Relaxed point defects in Mg2ZrO4 (C2/m)

Each is one defect in a periodic cell, named by the atoms that it adds and removes. Nearby atoms may have rearranged, and its site needn't be the most stable one. Unless it was free, the lattice is the bulk crystal's, which may come from another functional.

One interstitial Ni atom (Mg18NiO36Zr9, charge -2), loosely relaxed in r2SCAN:
64
Lattice="-6.9105 -5.0003 4.9427 6.9105 -5.0003 -4.9427 9.5159 0 4.9518" pbc="T T T"
O 8.024 -5.096 -3.133
Mg 9.98 -4.916 -2.675
Mg 4.658 -6.639 -2.561
Mg 4.615 -3.334 -2.56
O 4.134 -4.991 -1.59
O 6.229 -6.688 -0.991
O 11.88 -4.978 -0.953
O 6.31 -3.333 -1.035
Zr 0.051 -9.993 0.018
Zr 0.045 -6.678 0.014
Zr 10.972 -6.643 -0.015
Zr 5.511 -5.005 0
Zr -0.056 -3.33 0.047
Ni 2.262 -8.341 0.086
Zr 5.053 -8.335 0.156
O -0.897 -8.335 1.005
O -0.929 -4.983 0.964
O -0.936 -1.689 0.961
O 10.108 -5.025 1.059
O 4.64 -3.337 1.062
O 4.661 -6.461 1.182
O 6.67 -8.334 1.612
O 12.295 -6.651 1.585
O 6.886 -4.97 1.57
O 6.888 -1.698 1.573
O 1.285 -3.335 1.683
O 12.254 -3.333 1.652
O 1.128 -6.574 1.795
Mg 8.607 -8.333 2.349
Mg 3.076 -6.753 2.278
Mg -2.251 -5.029 2.383
Mg 8.7 -5.002 2.416
Mg 3.206 -3.336 2.369
Mg 8.701 -1.666 2.418
Mg 6.314 -6.634 2.548
Mg 6.345 -3.335 2.542
Mg 0.795 -8.333 2.587
Mg 11.793 -5.012 2.591
Mg 0.82 -4.934 2.736
Mg 0.824 -1.74 2.744
O -2.708 -3.332 3.207
O 8.181 -6.666 3.343
O 2.742 -5.02 3.338
O 2.746 -1.65 3.335
O -2.776 -6.679 3.354
O 8.196 -3.336 3.357
O 2.636 -8.337 3.479
O 10.3 -8.331 3.761
O -0.686 -4.986 3.948
O 10.376 -4.989 3.933
O 4.936 -3.335 3.916
O 10.381 -1.681 3.934
O 4.96 -6.689 3.981
Zr -1.402 -6.663 4.947
Zr 4.059 -5.024 4.929
Zr 4.062 -8.335 4.951
O 3.159 -3.333 5.932
O 3.199 -6.642 6.003
O -2.242 -5.212 6.134
O 5.387 -5.016 6.524
Mg 4.911 -3.334 7.421
Mg 4.885 -6.655 7.532
Mg -0.594 -5.034 7.493
O 1.277 -5.001 8.285

One interstitial Ni atom (Mg18NiO36Zr9, charge -1, atomic moments summing to 0.8 μB), loosely relaxed in r2SCAN:
64
Lattice="-6.9105 -5.0003 4.9427 6.9105 -5.0003 -4.9427 9.5159 0 4.9518" pbc="T T T"
O 8.112 -5.04 -3.229
Mg 10.053 -4.941 -2.661
Mg 4.64 -3.333 -2.557
Mg 4.633 -6.667 -2.53
O 4.146 -4.993 -1.59
O 6.231 -6.708 -1.039
O 11.869 -4.993 -0.983
O 6.34 -3.332 -1.049
Ni 2.69 -8.333 -0.062
Zr 0.009 -6.647 0.011
Zr 5.53 -4.999 -0.006
Zr -0.016 -3.331 0.027
Zr 0.014 -0.02 0.012
Zr 5.23 -8.332 0.165
O -0.859 -8.334 1.001
O -0.899 -4.98 1.006
O 10.126 -5.006 1.045
O 4.658 -3.333 1.043
O -0.896 -1.687 1.01
O 4.731 -6.458 1.186
O 12.304 -6.65 1.558
O 6.918 -4.964 1.56
O 1.316 -3.334 1.636
O 12.288 -3.333 1.622
O 6.916 -1.7 1.562
O 6.724 -8.333 1.676
O 1.202 -6.623 1.71
Mg 3.139 -6.726 2.277
Mg 8.631 -8.334 2.369
Mg -2.278 -4.998 2.415
Mg 8.719 -4.99 2.398
Mg 3.214 -3.334 2.357
Mg 8.718 -1.676 2.398
Mg 6.358 -3.333 2.533
Mg 0.837 -8.331 2.604
Mg 6.344 -6.61 2.561
Mg 11.814 -5.006 2.571
Mg 0.817 -4.955 2.657
Mg 0.815 -1.71 2.654
O 2.734 -5.024 3.322
O -2.901 -3.331 3.335
O 2.732 -1.646 3.323
O 2.69 -8.332 3.415
O -2.766 -6.675 3.351
O 8.214 -6.657 3.352
O 8.21 -3.334 3.368
O 10.392 -8.332 3.867
O -0.684 -4.96 3.901
O 10.39 -4.995 3.927
O 4.923 -3.334 3.895
O 10.392 -1.671 3.927
O 4.965 -6.673 3.964
Zr 4.08 -8.333 4.939
Zr -1.385 -6.667 4.938
Zr 4.06 -5.033 4.901
Zr 4.057 -1.635 4.902
O 3.214 -6.66 5.988
O 3.187 -3.333 5.969
O -2.178 -5.209 6.129
O 5.393 -5.014 6.502
Mg 4.812 -3.332 7.317
Mg 4.903 -6.661 7.513
Mg -0.566 -5.056 7.505
O 1.305 -5.01 8.296

One interstitial Ni atom (Mg18NiO36Zr9, charge +3, atomic moments summing to 1 μB), loosely relaxed in r2SCAN:
64
Lattice="-6.9105 -5.0003 4.9427 6.9105 -5.0003 -4.9427 9.5159 0 4.9518" pbc="T T T"
O 8.261 -5.01 -3.351
Mg 4.618 -3.33 -2.588
Mg 4.621 -6.64 -2.549
Mg 10.125 -5.001 -2.537
O 4.146 -4.991 -1.588
O 6.298 -6.706 -1.034
O 11.809 -4.988 -1.027
O 6.364 -3.356 -1.019
O 1.282 -8.181 -0.818
Zr 5.51 -4.932 -0.055
Zr 0.083 -3.315 -0.056
Ni 2.748 -7.503 0.004
Zr 10.923 -3.351 0.048
Zr 5.412 -1.685 0.061
Zr -0.015 -0.068 0.061
O 4.213 -6.821 0.823
O -0.803 -8.295 1.04
O 10.111 -5.011 1.042
O 4.613 -3.35 1.023
O -0.869 -1.644 1.025
O -0.797 -5.04 1.102
O 1.588 -6.765 1.357
O 12.327 -6.659 1.57
O 6.706 -5.087 1.646
O 1.333 -3.316 1.587
O 12.293 -3.329 1.591
O 6.802 -1.649 1.622
O 6.704 -8.278 1.674
Mg 8.597 -8.337 2.197
Mg 8.665 -4.99 2.324
Mg -2.279 -5.036 2.42
Mg 3.196 -3.339 2.397
Mg 8.679 -1.656 2.369
Mg 0.863 -4.965 2.527
Mg 0.873 -8.363 2.554
Mg 3.257 -6.663 2.566
Mg 11.796 -4.999 2.552
Mg 6.331 -3.343 2.588
Mg 0.875 -1.669 2.592
Mg 6.413 -6.661 2.759
O 8.307 -6.721 3.283
O 8.209 -3.351 3.336
O 2.682 -8.343 3.387
O -2.749 -6.685 3.361
O 2.652 -5.003 3.388
O 2.717 -1.671 3.367
O -3.002 -3.237 3.59
O -0.618 -4.961 3.845
O 4.859 -6.658 3.866
O 10.386 -4.999 3.936
O 4.879 -3.351 3.895
O 10.397 -1.649 3.934
Zr 4.049 -5.001 4.95
Zr -1.309 -3.395 4.946
Zr 4.087 -1.649 4.908
Zr 9.409 -6.607 4.953
O 3.219 -6.65 6.004
O -2.285 -5.001 5.964
O 3.241 -3.342 6.033
O 5.448 -4.997 6.51
Mg 4.842 -3.339 7.334
Mg 4.903 -6.66 7.502
Mg -0.566 -5.009 7.575
O 1.395 -4.911 8.253

One interstitial Ni atom (Mg36NiO72Zr18, charge +1, atomic moments summing to 1 μB), loosely relaxed in r2SCAN:
127
Lattice="-10.951 6.667 -0.0061 -5.4755 -11.6673 -0.003 -8.3456 -1.6668 9.8884" pbc="T T T"
Zr -10.966 -6.686 0.01
Zr -16.394 -5.01 0.001
Zr -10.912 -3.358 0.03
Ni -13.688 -2.497 -0.008
Zr -5.481 -1.66 0.001
Zr -10.95 3.334 -0.006
O -12.009 -1.692 0.926
O -6.314 -9.977 1.017
O -11.812 -8.333 1.022
O -6.342 -3.336 1.024
O -6.343 0.004 1.021
O -11.819 1.667 1.022
O -11.807 5.023 1.015
O -6.297 -6.706 1.052
O -11.783 -5.022 1.058
O -14.972 -1.702 1.495
O -9.617 -9.999 1.585
O -9.602 -6.665 1.582
O -15.096 -5.008 1.612
O -4.143 -5.004 1.582
O -9.66 -3.304 1.646
O -4.149 -1.666 1.593
O -9.688 -0.046 1.618
O -9.639 3.329 1.601
Mg -7.749 -9.996 2.371
Mg -13.242 -8.331 2.363
Mg -7.745 -6.673 2.385
Mg -13.227 -4.988 2.389
Mg -7.749 -3.339 2.381
Mg -7.768 -0.003 2.356
Mg -13.237 1.663 2.377
Mg -13.233 5.001 2.367
Mg -13.183 -1.663 2.51
Mg -15.572 -0.012 2.521
Mg -10.088 -8.333 2.555
Mg -15.572 -6.673 2.58
Mg -10.103 -5.018 2.584
Mg -15.569 -3.334 2.552
Mg -4.618 -3.338 2.551
Mg -4.615 0.003 2.559
Mg -10.122 1.659 2.567
Mg -10.059 -1.666 2.672
O -8.227 -11.665 3.332
O -8.236 -8.336 3.345
O -13.707 -6.667 3.341
O -8.23 -5.001 3.338
O -8.205 -1.666 3.347
O -8.243 1.656 3.321
O -13.713 3.335 3.333
O -13.739 -3.341 3.39
O -13.753 0.008 3.361
O -11.526 -8.33 3.886
O -17.008 -6.671 3.908
O -11.526 -4.991 3.926
O -16.999 -3.325 3.894
O -6.036 -3.342 3.897
O -11.569 -1.657 3.89
O -16.989 -0.014 3.894
O -6.042 0.001 3.898
O -11.547 1.665 3.912
Zr -12.37 -9.985 4.903
Zr -12.385 -6.666 4.939
Zr -17.863 -4.996 4.935
Zr -6.894 -5.011 4.94
Zr -17.86 -1.67 4.938
Zr -6.862 -1.69 4.922
Zr -12.403 3.346 4.942
Zr -12.401 -3.348 4.976
Zr -12.434 0.025 4.96
O -13.244 -8.341 5.953
O -18.734 -6.652 5.979
O -7.764 -6.661 5.97
O -13.245 -5.003 5.993
O -18.724 -3.342 5.979
O -7.749 -3.33 5.97
O -13.254 -1.667 5.984
O -7.727 -0.008 5.992
O -13.26 1.677 5.985
O -11.032 -9.992 6.489
O -16.542 -8.332 6.541
O -11.064 -6.665 6.538
O -16.536 -4.997 6.534
O -16.545 -1.669 6.547
O -11.091 0.001 6.535
O -16.534 1.667 6.543
O -16.494 4.994 6.515
O -11.053 -3.321 6.561
Mg -9.238 0.001 7.21
Mg -14.668 -8.315 7.294
Mg -9.2 -6.659 7.299
Mg -14.683 -5 7.324
Mg -20.154 -3.332 7.321
Mg -9.174 -3.324 7.315
Mg -14.681 -1.67 7.323
Mg -14.678 1.672 7.33
Mg -11.588 -11.669 7.37
Mg -20.151 -6.654 7.352
Mg -11.544 -8.344 7.49
Mg -17.026 -6.66 7.494
Mg -11.529 -5.002 7.517
Mg -17.022 -3.337 7.508
Mg -11.528 -1.662 7.526
Mg -17.014 0 7.508
Mg -11.548 1.675 7.501
Mg -17.009 3.339 7.498
O -15.112 -10.028 8.233
O -15.169 -6.668 8.296
O -9.657 -4.994 8.281
O -15.155 -3.334 8.293
O -20.625 -1.658 8.261
O -9.608 -1.619 8.264
O -15.147 0 8.288
O -15.153 3.338 8.3
O -20.751 -4.963 8.379
O -12.989 -8.31 8.82
O -18.475 -6.626 8.827
O -12.96 -4.999 8.856
O -18.457 -3.356 8.862
O -12.954 -1.669 8.861
O -18.44 -0.021 8.861
O -12.955 1.671 8.858
O -18.426 3.335 8.854
O -12.763 -11.639 8.954
Zr -13.86 -9.975 9.849
Zr -13.806 -6.646 9.869
Zr -19.328 -1.656 9.872
Zr -13.815 -0.005 9.88

One interstitial Co atom (CoMg18O36Zr9, charge +3, atomic moments summing to 2 μB), loosely relaxed in r2SCAN:
64
Lattice="-6.9105 -5.0003 4.9427 6.9105 -5.0003 -4.9427 9.5159 0 4.9518" pbc="T T T"
O 8.249 -5.024 -3.339
Mg 4.623 -6.648 -2.558
Mg 4.613 -3.337 -2.585
Mg 10.113 -5.016 -2.53
O 4.139 -5.003 -1.594
O 6.277 -6.723 -1.039
O 11.796 -4.997 -1.026
O 6.352 -3.367 -1.009
O 1.24 -8.203 -0.825
Co 2.739 -7.514 0.004
Zr 5.491 -4.948 -0.045
Zr 0.071 -3.337 -0.049
Zr 10.915 -3.363 0.055
Zr 5.403 -1.696 0.061
Zr -0.015 -0.072 0.056
O 4.237 -6.822 0.834
O 10.104 -5.028 1.044
O 4.6 -3.361 1.026
O -0.871 -1.659 1.018
O -0.8 -8.3 1.052
O -0.797 -5.063 1.106
O 1.609 -6.787 1.337
O 12.323 -6.677 1.576
O 6.698 -5.099 1.65
O 1.324 -3.332 1.594
O 12.287 -3.335 1.59
O 6.791 -1.66 1.624
O 6.692 -8.293 1.686
Mg 8.586 -8.353 2.202
Mg 8.655 -5.001 2.323
Mg -2.283 -5.054 2.414
Mg 3.185 -3.353 2.401
Mg 8.668 -1.668 2.371
Mg 0.845 -4.973 2.544
Mg 11.793 -5.008 2.548
Mg 0.857 -8.381 2.566
Mg 3.268 -6.672 2.564
Mg 6.322 -3.355 2.59
Mg 0.864 -1.687 2.6
Mg 6.405 -6.672 2.763
O 8.298 -6.733 3.278
O 8.2 -3.363 3.336
O 2.672 -8.347 3.386
O -2.762 -6.694 3.364
O 2.643 -5.021 3.388
O 2.705 -1.687 3.375
O -3.041 -3.242 3.613
O 4.856 -6.673 3.877
O -0.64 -4.967 3.853
O 10.383 -5.017 3.931
O 4.87 -3.364 3.897
O 10.387 -1.666 3.941
Zr 9.392 -6.622 4.941
Zr 4.077 -1.663 4.91
Zr 4.041 -5.011 4.952
Zr -1.31 -3.401 4.964
O 3.212 -6.66 6.008
O -2.3 -5.01 5.971
O 3.223 -3.353 6.029
O 5.435 -5.006 6.52
Mg 4.814 -3.351 7.339
Mg 4.892 -6.672 7.51
Mg -0.573 -5.025 7.585
O 1.383 -4.927 8.257

One interstitial Co atom (CoMg18O36Zr9, charge +1, atomic moments summing to 2 μB), loosely relaxed in r2SCAN:
64
Lattice="-6.9105 -5.0003 4.9427 6.9105 -5.0003 -4.9427 9.5159 0 4.9518" pbc="T T T"
O 8.324 -4.987 -3.356
Mg 4.644 -6.655 -2.554
Mg 4.641 -3.333 -2.577
Mg 10.143 -5.012 -2.422
O 4.161 -4.993 -1.593
O 11.78 -5.002 -1.068
O 6.314 -6.679 -1.045
O 6.334 -3.303 -1.02
Zr 5.491 -8.299 -0.004
Zr 0.027 -6.666 0.013
Zr 5.463 -4.979 0.018
Zr 0.032 -3.348 -0.014
Zr 10.941 -3.318 0.042
Zr 0.003 -0.033 0.008
O -0.829 -8.354 1.02
O 4.633 -6.635 1.048
O -0.838 -5.028 1.025
O 10.116 -5.006 1.049
O 4.622 -3.326 1.04
O -0.82 -1.651 1.051
O 6.724 -8.372 1.641
O 1.336 -6.669 1.617
O 12.328 -6.644 1.564
O 6.821 -5.003 1.607
O 1.333 -3.339 1.599
O 12.295 -3.332 1.602
O 6.752 -1.608 1.644
Mg 8.612 -8.334 2.261
Mg 3.197 -6.674 2.388
Mg -2.27 -5.005 2.362
Mg 8.684 -5.004 2.385
Mg 3.194 -3.333 2.388
Mg 8.681 -1.673 2.374
Mg 0.855 -8.327 2.585
Mg 6.33 -6.659 2.583
Mg 0.855 -4.999 2.583
Mg 11.816 -4.998 2.57
Mg 6.326 -3.327 2.57
Mg 0.85 -1.677 2.56
O -2.752 -6.662 3.331
O 8.259 -6.723 3.313
O 8.19 -3.33 3.349
O 2.694 -8.322 3.397
O 2.717 -5.001 3.356
O -2.829 -3.345 3.36
O 2.681 -1.688 3.394
O 4.909 -6.676 3.919
O -0.586 -4.979 3.929
O 10.387 -5.005 3.918
O 4.896 -3.326 3.906
O 10.378 -1.695 3.908
O 10.645 -8.357 4.067
Zr -1.443 -6.669 4.935
Zr 4.07 -5.012 4.917
Co -4.162 -4.166 4.946
Zr 4.05 -1.668 4.951
O -2.544 -4.976 5.833
O 3.191 -6.654 5.98
O 3.228 -3.331 6.025
O 5.407 -5.01 6.502
Mg 4.867 -3.321 7.379
Mg 4.903 -6.658 7.51
Mg -0.514 -4.997 7.639
O 1.374 -4.96 8.258

One interstitial Co atom (CoMg18O36Zr9, charge -1, atomic moments summing to 1.9 μB), loosely relaxed in r2SCAN:
64
Lattice="-6.9105 -5.0003 4.9427 6.9105 -5.0003 -4.9427 9.5159 0 4.9518" pbc="T T T"
Zr 6.875 -5.014 -4.919
O 8.155 -5.054 -3.256
Mg 10.052 -4.974 -2.602
Mg 4.648 -3.326 -2.574
Mg 4.644 -6.668 -2.54
O 4.173 -4.987 -1.609
O 6.264 -6.693 -1.029
O 11.858 -4.998 -0.991
O 6.342 -3.331 -1.047
Zr 0.109 -6.664 -0.068
Zr 5.511 -5.001 -0.006
Zr 10.977 -3.358 0.026
Zr -0.025 -3.333 0.018
Zr 5.243 -8.335 0.097
Co 2.413 -7.776 0.128
O -0.834 -8.319 1.015
O -0.802 -5.017 1.036
O 10.109 -5.017 1.032
O -0.911 -1.682 1.005
O 4.656 -6.507 1.135
O 4.645 -3.34 1.052
O 6.722 -8.341 1.614
O 12.315 -6.659 1.558
O 6.876 -4.981 1.577
O 1.327 -3.332 1.624
O 12.282 -3.346 1.63
O 6.869 -1.687 1.567
O 1.372 -6.677 1.657
Mg 8.625 -8.367 2.332
Mg -2.234 -5.035 2.375
Mg 8.703 -4.97 2.396
Mg 3.204 -3.341 2.373
Mg 8.687 -1.672 2.403
Mg 3.237 -6.689 2.479
Mg 6.328 -3.333 2.533
Mg 0.842 -8.347 2.585
Mg 6.358 -6.641 2.554
Mg 0.825 -4.996 2.588
Mg 11.826 -5.033 2.61
Mg 0.837 -1.712 2.649
O -2.773 -6.681 3.349
O 8.257 -6.687 3.291
O -2.781 -3.363 3.27
O 2.676 -8.359 3.442
O 2.7 -4.997 3.383
O 8.159 -3.319 3.374
O 2.73 -1.669 3.351
O 10.432 -8.498 3.862
O 4.911 -6.68 3.908
O -0.641 -5.005 3.902
O 10.335 -4.889 3.854
O 4.914 -3.347 3.904
O 10.374 -1.66 3.935
Zr -1.401 -6.667 4.929
Zr 4.058 -5.016 4.942
Zr 4.067 -1.651 4.925
O 3.211 -6.67 6.007
O 3.211 -3.346 5.988
O -2.257 -5.153 6.072
O 5.414 -5.035 6.501
Mg 4.887 -3.349 7.385
Mg 4.89 -6.67 7.526
Mg -0.599 -5.039 7.484
O 1.26 -5.008 8.288

One interstitial Co atom (CoMg18O36Zr9, charge -3), loosely relaxed in r2SCAN:
64
Lattice="-6.9105 -5.0003 4.9427 6.9105 -5.0003 -4.9427 9.5159 0 4.9518" pbc="T T T"
O 8.191 -4.995 -3.225
Mg 4.723 -6.595 -2.613
Mg 10.083 -4.913 -2.6
Mg 4.631 -3.332 -2.573
O 4.16 -4.988 -1.612
O 6.317 -6.6 -1.008
O 11.847 -4.98 -0.985
O 6.329 -3.331 -1.042
Zr 0.139 -6.739 -0.051
Zr 10.939 -6.675 0.018
Zr 5.541 -5.003 -0.008
Zr -0.014 -3.335 0.034
Zr 10.994 -3.335 0.029
Zr 5.016 -8.332 0.113
Co 2.056 -8.331 0.212
O -0.919 -8.333 0.99
O -0.783 -5.01 1.024
O -0.784 -1.659 1.022
O 10.116 -5.03 1.064
O 4.658 -3.332 1.07
O 4.684 -6.459 1.155
O 6.634 -8.332 1.588
O 12.307 -6.692 1.594
O 6.898 -4.955 1.576
O 1.36 -3.334 1.634
O 6.896 -1.71 1.576
O 1.288 -6.673 1.712
O 12.261 -3.332 1.663
Mg 8.584 -8.334 2.319
Mg 3.177 -6.753 2.347
Mg -2.186 -5.069 2.334
Mg 8.707 -4.991 2.441
Mg 3.227 -3.334 2.383
Mg 8.706 -1.675 2.44
Mg 6.319 -6.632 2.534
Mg 6.329 -3.333 2.542
Mg 0.824 -8.332 2.624
Mg 0.834 -4.984 2.608
Mg 11.817 -5.036 2.602
Mg 0.834 -1.688 2.612
O -2.457 -3.33 3.089
O -2.753 -6.678 3.332
O 8.172 -6.664 3.311
O 2.752 -5.029 3.328
O 2.752 -1.639 3.328
O 8.152 -3.334 3.404
O 2.638 -8.335 3.534
O 10.256 -8.333 3.616
O -0.596 -5.068 3.932
O 10.367 -4.94 3.877
O 4.926 -3.332 3.919
O 10.366 -1.727 3.878
O 4.932 -6.686 3.955
Zr -1.372 -6.659 4.935
Zr -6.77 -4.927 4.892
Zr 4.028 -4.989 4.962
O 3.038 -3.332 5.812
O 3.206 -6.635 6.006
O -2.226 -5.208 6.102
O 5.397 -4.972 6.537
Mg 4.905 -6.629 7.545
Mg -0.591 -5.033 7.476
Mg 5.102 -3.332 7.658
O 1.262 -5.004 8.254

One interstitial Co atom (CoMg18O36Zr9, charge -2, atomic moments summing to 1.2 μB), loosely relaxed in r2SCAN:
64
Lattice="-6.9105 -5.0003 4.9427 6.9105 -5.0003 -4.9427 9.5159 0 4.9518" pbc="T T T"
O 7.993 -5.1 -3.062
Mg 9.966 -4.919 -2.726
Mg 4.677 -6.665 -2.558
Mg 4.643 -3.331 -2.568
O 4.163 -4.998 -1.61
O 6.329 -3.313 -1.055
O 6.236 -6.717 -1
O 11.933 -4.991 -0.943
Zr 0.137 -9.942 0.026
Zr 5.544 -5.001 -0.026
Zr 11.002 -3.364 0.007
Zr -0.013 -3.3 0.03
Zr 5.104 -8.329 0.163
Co 2.251 -8.084 0.186
O -0.88 -8.3 0.984
O -0.824 -4.99 1.039
O 10.129 -5.038 1.034
O 4.67 -3.346 1.047
O -0.883 -1.707 0.988
O 4.691 -6.439 1.166
O 6.921 -4.954 1.538
O 6.69 -8.329 1.617
O 1.33 -6.689 1.624
O 12.324 -6.663 1.561
O 1.347 -3.351 1.636
O 12.279 -3.34 1.647
O 6.915 -1.69 1.566
Mg 8.626 -8.321 2.345
Mg 3.21 -6.759 2.39
Mg -2.233 -5.019 2.395
Mg 8.724 -4.973 2.393
Mg 3.234 -3.36 2.357
Mg 8.722 -1.651 2.425
Mg 6.327 -6.613 2.522
Mg 6.36 -3.329 2.519
Mg 0.839 -8.333 2.622
Mg 0.822 -5.008 2.586
Mg 11.823 -5.029 2.582
Mg 0.831 -1.785 2.732
O -2.766 -6.676 3.349
O 8.17 -6.636 3.307
O 2.716 -5.036 3.344
O -2.768 -3.347 3.257
O 2.778 -1.66 3.311
O 8.2 -3.323 3.366
O 2.651 -8.362 3.507
O 10.325 -8.282 3.734
O 4.921 -6.692 3.922
O -0.64 -5.017 3.9
O 10.363 -4.96 3.876
O 4.94 -3.361 3.889
O 10.411 -1.667 3.932
Zr -1.377 -6.651 4.936
Zr 9.534 -6.658 4.903
Zr 4.044 -5.024 4.928
Zr 4.089 -1.645 4.896
O 3.186 -3.336 5.931
O 3.23 -6.66 6.01
O -2.215 -5.211 6.131
O 5.413 -5.021 6.495
Mg 4.9 -3.338 7.379
Mg 4.907 -6.659 7.519
Mg -0.551 -5.033 7.497
O 1.321 -4.985 8.282

One interstitial Co atom (CoMg18O36Zr9, atomic moments summing to 1.2 μB), loosely relaxed in r2SCAN:
64
Lattice="-6.9105 -5.0003 4.9427 6.9105 -5.0003 -4.9427 9.5159 0 4.9518" pbc="T T T"
O 8.301 -5.003 -3.295
Mg 4.664 -6.648 -2.576
Mg 4.663 -3.355 -2.61
Mg 10.128 -5.01 -2.43
O 4.164 -4.992 -1.607
O 11.783 -5.002 -1.069
O 6.295 -6.684 -1.031
O 6.351 -3.322 -1.016
Zr 5.353 -8.31 0.038
Zr 0.037 -6.668 0.016
Zr 5.491 -4.987 -0.002
Zr 0.004 -3.345 0.008
O -0.8 -8.364 1.005
O -0.855 -5.01 1.021
O 10.113 -5.002 1.049
O 4.628 -3.329 1.043
O -0.801 -1.647 1.036
O 4.635 -6.577 1.083
O 6.696 -8.372 1.647
O 12.329 -6.637 1.553
O 6.84 -4.996 1.6
O 1.331 -3.339 1.612
O 12.296 -3.335 1.596
O 6.77 -1.615 1.637
O 1.288 -6.636 1.665
Mg 8.596 -8.327 2.261
Mg 3.165 -6.678 2.367
Mg -2.266 -5.005 2.367
Mg 8.691 -5.004 2.401
Mg 3.194 -3.333 2.381
Mg 8.69 -1.679 2.388
Mg 0.851 -8.327 2.581
Mg 6.321 -6.652 2.569
Mg 0.832 -4.976 2.616
Mg 11.817 -4.999 2.575
Mg 6.32 -3.327 2.555
Mg 0.831 -1.684 2.582
O -2.705 -6.696 3.283
O 8.242 -6.716 3.32
O -2.808 -3.329 3.298
O 2.69 -8.317 3.409
O 2.715 -4.997 3.361
O 8.171 -3.335 3.357
O 2.681 -1.695 3.405
O 4.917 -6.673 3.928
O -0.615 -4.967 3.944
O 10.383 -5.002 3.914
O 4.898 -3.33 3.908
O 10.376 -1.752 3.875
O 10.642 -8.269 4.046
Zr -1.452 -6.664 4.931
Zr -6.772 -5.021 4.91
Zr 4.066 -5.02 4.922
Co -4.16 -4.165 4.945
Zr 4.035 -8.311 4.979
Zr 4.05 -1.667 4.951
O -2.541 -5.066 5.856
O 3.183 -6.659 5.971
O 3.225 -3.33 6.025
O 5.41 -5.015 6.491
Mg 4.881 -3.323 7.386
Mg 4.934 -6.655 7.531
Mg -0.498 -5.004 7.639
O 1.402 -4.96 8.252

One interstitial Co atom (CoMg18O36Zr9, charge +2, atomic moments summing to 2.9 μB), loosely relaxed in r2SCAN:
64
Lattice="-6.9105 -5.0003 4.9427 6.9105 -5.0003 -4.9427 9.5159 0 4.9518" pbc="T T T"
O 8.251 -5.003 -3.336
Mg 4.626 -6.67 -2.568
Mg 4.615 -3.344 -2.569
Mg 10.113 -5.012 -2.539
O 4.135 -5.019 -1.596
O 6.314 -6.703 -1.029
O 11.804 -5.004 -1.025
O 6.33 -3.378 -1.011
Co 2.738 -7.513 0.005
Zr 5.468 -4.992 -0.017
Zr 10.924 -3.363 0.049
Zr 0.047 -3.328 -0.027
Zr 5.428 -1.699 0.039
Zr 0.007 -0.033 0.028
O 4.324 -6.773 0.872
O -0.837 -8.321 1.041
O 10.096 -5.024 1.045
O 4.604 -3.358 1.033
O -0.854 -1.648 1.023
O -0.835 -5.032 1.08
O 1.482 -6.723 1.483
O 12.306 -6.674 1.579
O 6.722 -5.079 1.647
O 1.325 -3.341 1.597
O 12.284 -3.342 1.6
O 6.796 -1.668 1.619
O 6.721 -8.305 1.659
Mg 8.606 -8.345 2.248
Mg -2.292 -5.012 2.422
Mg 8.66 -5.005 2.352
Mg 3.185 -3.35 2.397
Mg 8.67 -1.67 2.378
Mg 3.253 -6.661 2.55
Mg 0.857 -5.014 2.533
Mg 0.85 -8.354 2.581
Mg 11.79 -5.012 2.557
Mg 6.323 -3.353 2.584
Mg 0.861 -1.677 2.581
Mg 6.385 -6.679 2.715
O 8.269 -6.721 3.304
O 8.197 -3.356 3.343
O 2.686 -8.351 3.384
O -2.761 -6.684 3.36
O 2.664 -5.002 3.395
O 2.709 -1.682 3.363
O -2.917 -3.303 3.47
O 4.859 -6.677 3.879
O -0.6 -4.996 3.875
O 10.379 -5.018 3.937
O 4.882 -3.355 3.907
O 10.386 -1.668 3.931
O 10.669 -8.254 4.091
Zr -1.325 -3.392 4.933
Zr 4.068 -1.665 4.915
Zr 9.406 -6.633 4.97
Zr 4.041 -5.013 4.953
O 3.2 -6.672 5.999
O -2.297 -5.007 5.969
O 3.22 -3.351 6.026
O 5.417 -5.025 6.512
Mg 4.829 -3.364 7.355
Mg 4.895 -6.676 7.51
Mg -0.579 -5.021 7.556
O 1.359 -4.945 8.259

One interstitial Co atom (CoMg18O36Zr9, charge +4, atomic moments summing to 2.9 μB), loosely relaxed in r2SCAN:
64
Lattice="-6.9105 -5.0003 4.9427 6.9105 -5.0003 -4.9427 9.5159 0 4.9518" pbc="T T T"
O 8.244 -5.034 -3.34
Mg 4.626 -6.624 -2.565
Mg 4.618 -3.331 -2.591
Mg 10.107 -5.02 -2.524
O 4.142 -4.994 -1.591
O 6.246 -6.736 -1.04
O 11.789 -4.995 -1.031
O 6.355 -3.35 -1.006
O 1.279 -8.173 -0.817
Zr 5.508 -4.917 -0.06
Zr 0.089 -3.339 -0.064
Co 2.738 -7.513 0.005
Zr 10.917 -3.37 0.064
Zr 5.386 -1.687 0.075
Zr -0.032 -0.107 0.071
O 4.197 -6.852 0.828
O 4.596 -3.362 1.02
O -0.877 -1.676 1.017
O -0.77 -8.289 1.053
O -0.779 -5.072 1.108
O 10.113 -5.03 1.05
O 1.652 -6.821 1.3
O 12.331 -6.68 1.576
O 6.685 -5.104 1.647
O 1.323 -3.329 1.593
O 12.294 -3.333 1.584
O 6.782 -1.654 1.63
O 6.688 -8.291 1.698
Mg 8.582 -8.358 2.186
Mg 8.645 -4.999 2.297
Mg -2.27 -5.082 2.393
Mg 3.185 -3.352 2.397
Mg 8.668 -1.668 2.362
Mg 11.795 -5.006 2.544
Mg 0.852 -8.404 2.575
Mg 3.28 -6.682 2.592
Mg 0.835 -4.944 2.562
Mg 6.325 -3.354 2.599
Mg 0.858 -1.694 2.606
Mg 6.408 -6.666 2.777
O 8.302 -6.734 3.266
O 8.212 -3.37 3.329
O 2.662 -8.345 3.387
O -2.759 -6.696 3.362
O 2.638 -5.031 3.377
O 2.698 -1.691 3.381
O -3.087 -3.205 3.653
O -0.656 -4.954 3.846
O 4.854 -6.671 3.878
O 10.401 -5.031 3.944
O 4.863 -3.368 3.896
O 10.394 -1.663 3.944
Zr 9.368 -6.606 4.92
Zr 4.077 -1.656 4.901
Zr 4.041 -5.011 4.953
Zr -1.288 -3.419 4.985
O 3.219 -6.657 6.009
O -2.32 -4.995 5.961
O 3.225 -3.353 6.028
O 5.442 -4.994 6.53
Mg 4.801 -3.342 7.313
Mg 4.895 -6.673 7.511
Mg -0.563 -5.026 7.608
O 1.396 -4.92 8.259
